Relaxed point defects in K3Y3GaMg4AgS9Se3 (P1)

Each is one defect in a periodic cell, named by the atoms that it adds and removes. Nearby atoms may have rearranged, and its site needn't be the most stable one. Unless it was free, the lattice is the bulk crystal's, which may come from another functional.

P in place of one S atom (Ag3Ga3K9Mg12PS26Se9Y9, charge +1), relaxed in r2SCAN:
72
Lattice="10.5972 -6.1183 0.0015 -0.0001 -12.2368 0.0012 -4.7099 0.0008 -13.9294" pbc="T T T"
K -0.009 -12.246 -13.865
K -3.619 -10.198 -13.909
K 0.036 -8.247 -13.917
K -3.457 -6.132 -13.91
K -3.549 -2.192 -13.906
S 4.626 -16.201 -11.834
S 1.314 -14.302 -11.828
S 4.771 -12.157 -11.798
S 4.586 -8.152 -11.813
S 1.191 -6.137 -11.785
S -2.27 -4.17 -11.768
S 1.07 -10.256 -11.704
S -2.349 -8.301 -11.73
P -2.548 -12.618 -11.35
Y 5.939 -10.118 -10.366
Y 5.556 -5.941 -10.364
Y 5.891 -14.201 -10.27
Y 2.437 -12.211 -10.301
Y 2.294 -8.204 -10.29
Y -1.173 -6.218 -10.326
Y 2.354 -4.101 -10.256
Y -0.821 -2.23 -10.285
Y -1.24 -10.305 -10.057
S 7.359 -7.662 -9.54
S 6.893 -16.286 -8.854
S 3.531 -14.263 -8.878
S 7.094 -12.168 -8.904
S 3.59 -10.183 -8.907
S 0.165 -12.337 -8.831
S -0.022 -8.186 -8.829
S 3.431 -6.164 -8.826
S 0.036 -4.257 -8.821
Mg 7.068 -12.198 -6.454
Mg 3.545 -10.172 -6.457
Mg 7.062 -16.268 -6.43
Mg 3.528 -14.274 -6.428
Mg 0.01 -12.227 -6.404
Mg -0.017 -8.192 -6.385
Mg 3.461 -6.08 -6.379
Mg 0.042 -4.102 -6.376
S 5.905 -10.143 -5.963
S 5.888 -14.228 -5.753
S -1.199 -10.223 -5.846
S 2.361 -4.04 -5.763
S 2.35 -8.163 -5.734
S -1.149 -2.055 -5.746
S 2.375 -12.211 -5.542
S -1.184 -6.123 -5.548
S 5.822 -6.028 -5.54
Mg 7.051 -8.152 -5.354
Mg 5.876 -14.242 -3.357
Ag 5.771 -10.287 -3.442
Ag 9.421 -16.307 -3.336
Mg 2.365 -8.165 -3.34
Ag 2.324 -4.05 -3.254
Mg -0.986 -2.043 -3.344
Ga 2.379 -12.228 -3.211
Ga 9.4 -12.246 -3.219
Ga 5.826 -5.989 -3.217
Se 7.091 -8.003 -2.607
Se 6.947 -16.337 -2.308
Se 3.547 -14.121 -2.298
Se 0.154 -12.293 -2.283
Se 7.157 -12.277 -2.33
Se 3.403 -10.265 -2.272
Se 0.015 -8.017 -2.338
Se 3.643 -6.201 -2.273
Se -0.148 -4.186 -2.262
K 8.291 -14.247 -0.059
K 8.239 -6.093 -0.073
K 8.105 -10.173 -0.004
K 4.674 -4.068 -0.009

P in place of one S atom (Ag3Ga3K9Mg12PS26Se9Y9, charge +3), loosely relaxed in r2SCAN:
72
Lattice="10.5972 -6.1183 0.0015 -0.0001 -12.2368 0.0012 -4.7099 0.0008 -13.9294" pbc="T T T"
K 0.066 -12.121 -13.888
K 3.383 -10.174 -13.913
K 0.013 -8.309 -13.909
S -2.509 -8.432 -11.855
S 4.562 -16.272 -11.835
S 1.088 -14.273 -11.782
S 4.7 -12.197 -11.826
S 4.723 -8.131 -11.833
S 1.143 -6.159 -11.824
S -2.317 -4.091 -11.758
S 1.019 -10.197 -11.453
P -2.544 -10.447 -11.089
Y 5.656 -6.073 -10.376
Y 5.729 -14.212 -10.35
Y 2.389 -12.251 -10.311
Y 5.891 -10.181 -10.273
Y 2.376 -8.145 -10.304
Y -1.15 -6.16 -10.321
Y 2.306 -4.099 -10.321
Y -1.04 -2.271 -10.111
S 7.136 -16.323 -9.135
Y -0.706 -10.218 -9.117
S 7.101 -7.977 -9.055
S 7.089 -12.301 -8.976
S 3.512 -14.315 -8.902
S 3.524 -10.204 -8.888
S 3.54 -6.077 -8.881
S -0.006 -4.242 -8.824
S 0.244 -12.609 -8.684
S 0.207 -7.807 -8.682
Mg 7.069 -8.191 -6.562
Mg 7.057 -12.253 -6.51
Mg 3.54 -14.361 -6.446
Mg 3.615 -10.221 -6.433
Mg 3.516 -6.101 -6.409
Mg 0.046 -4.124 -6.343
Mg 0.1 -12.383 -6.219
S -1.104 -10.236 -6.223
Mg 0.092 -8.085 -6.212
S 5.951 -10.212 -5.914
S 5.912 -14.306 -5.821
S 2.367 -4.101 -5.768
S -1.218 -2.121 -5.776
S 2.455 -8.191 -5.723
S 5.881 -6.21 -5.611
S -1.227 -6.117 -5.564
Mg 7.157 -16.351 -5.456
S 2.469 -12.276 -5.539
Ag -0.995 -10.23 -3.579
Mg 5.787 -14.163 -3.411
Ag 5.814 -10.189 -3.411
Mg 9.337 -8.275 -3.386
Ga 9.335 -12.231 -3.252
Mg 2.422 -8.174 -3.338
Ga 5.827 -6.249 -3.28
Ag 2.327 -4.065 -3.262
Ga 2.386 -12.273 -3.222
Se 7 -16.402 -2.726
Se 0.086 -12.381 -2.483
Se -0.02 -8.039 -2.492
Se 7.124 -12.294 -2.32
Se 3.381 -10.307 -2.274
Se 7.033 -8.068 -2.313
Se 3.657 -6.204 -2.277
Se -0.175 -4.203 -2.313
Se 3.535 -14.143 -2.234
K 0.86 -10.178 -0.259
K 8.199 -14.309 -0.094
K 1.177 -6.117 -0.08
K 8.204 -6.051 -0.118
K 4.72 -4.071 -0.073
K 1.108 -2.222 -0.13

P in place of one S atom (Ag3Ga3K9Mg12PS26Se9Y9, charge +2, atomic moments summing to 0.5 μB), loosely relaxed in r2SCAN:
72
Lattice="10.5972 -6.1183 0.0015 -0.0001 -12.2368 0.0012 -4.7099 0.0008 -13.9294" pbc="T T T"
K 0.056 -12.121 -13.906
K 0.038 -8.229 -13.924
S 4.635 -16.354 -11.783
S 1.097 -14.248 -11.753
S 4.771 -12.298 -11.81
S 4.651 -8.26 -11.837
S 1.203 -6.09 -11.814
S -2.342 -3.973 -11.753
S 1.227 -10.19 -11.715
S -2.24 -8.179 -11.731
P -2.587 -11.668 -11.176
Y 5.932 -14.305 -10.393
Y -1.161 -6.068 -10.368
Y 2.442 -12.276 -10.301
Y 2.356 -8.134 -10.306
Y 5.514 -6.307 -10.303
Y 2.315 -4.051 -10.291
Y 5.898 -10.267 -10.247
Y -1.13 -2.107 -10.105
Y -0.77 -9.981 -9.961
S 7.311 -16.776 -9.413
S 3.624 -14.303 -8.907
S 7.115 -12.335 -8.915
S 3.515 -10.2 -8.887
S 7.001 -8.146 -8.921
S 0.151 -12.289 -8.844
S 0.139 -7.846 -8.768
S 3.409 -6.095 -8.813
S -0.015 -4.095 -8.831
Mg 7.058 -12.246 -6.455
Mg 7.045 -8.218 -6.456
Mg 3.519 -14.319 -6.449
Mg 0.021 -12.246 -6.386
Mg 3.572 -10.212 -6.426
Mg 0.023 -4.074 -6.362
Mg 0.02 -8.12 -6.316
Mg 3.467 -6.1 -6.349
S -1.208 -10.186 -6.093
S 5.88 -14.291 -5.781
S 5.901 -10.236 -5.838
S 2.347 -4.064 -5.773
S -1.198 -2.035 -5.782
S 2.376 -8.19 -5.72
S 2.38 -12.254 -5.553
S 5.838 -6.211 -5.569
S -1.201 -6.102 -5.547
Mg 7.105 -16.345 -5.373
Ag -0.993 -10.167 -3.557
Mg 5.767 -14.151 -3.376
Mg 9.4 -8.176 -3.378
Ag 5.846 -10.187 -3.33
Mg 2.36 -8.171 -3.329
Ag 2.344 -4.036 -3.268
Ga 2.338 -12.232 -3.223
Ga 9.379 -12.222 -3.224
Ga 5.81 -6.236 -3.242
Se 6.952 -16.387 -2.647
Se 0.085 -12.295 -2.365
Se -0.019 -8.009 -2.362
Se 7.152 -12.311 -2.301
Se 3.382 -10.281 -2.29
Se 7.069 -8.04 -2.311
Se 3.627 -6.197 -2.283
Se -0.153 -4.155 -2.322
Se 3.504 -14.104 -2.235
K 1.039 -10.076 -0.066
K 8.237 -6.042 -0.09
K 4.694 -4.041 -0.051
K 1.102 -2.131 -0.058
K 8.209 -14.359 -0.045
K 8.161 -10.235 -0.032
K 1.25 -6.065 -0.011
